Relaxed surfaces of TaTe2 (C2/m)

Miller indices refer to the conventional cell with roughly a = 14.9 Å, b = 3.7 Å, c = 9.5 Å, beta = 111.4°. A slab's termination, or an adsorbate's site, needn't be the most stable one. Unless it was free, the lattice is the bulk crystal's, which may come from another functional.

A (20-1) slab (6 Ta and 12 Te atoms), relaxed in r2SCAN+rVV10:
18
Lattice="3.6623 0 0 1.8311 9.6756 0 0 0 25.6776" pbc="T T F"
Te 1.831 0.977 7.454
Te 3.662 4.065 7.531
Te 1.831 7.378 7.994
Ta 3.662 0.278 9.388
Ta 1.831 3.047 9.459
Ta 3.662 5.835 9.534
Te 3.662 8.41 10.888
Te 3.662 2.066 11.364
Te 1.831 5.124 11.441
Te 1.831 7.609 14.237
Te 1.831 0.991 14.313
Te 3.662 4.323 14.79
Ta 3.662 6.898 16.144
Ta 3.662 0.01 16.219
Ta 1.831 2.779 16.29
Te 1.831 5.355 17.683
Te 3.662 8.668 18.147
Te 3.662 2.081 18.223
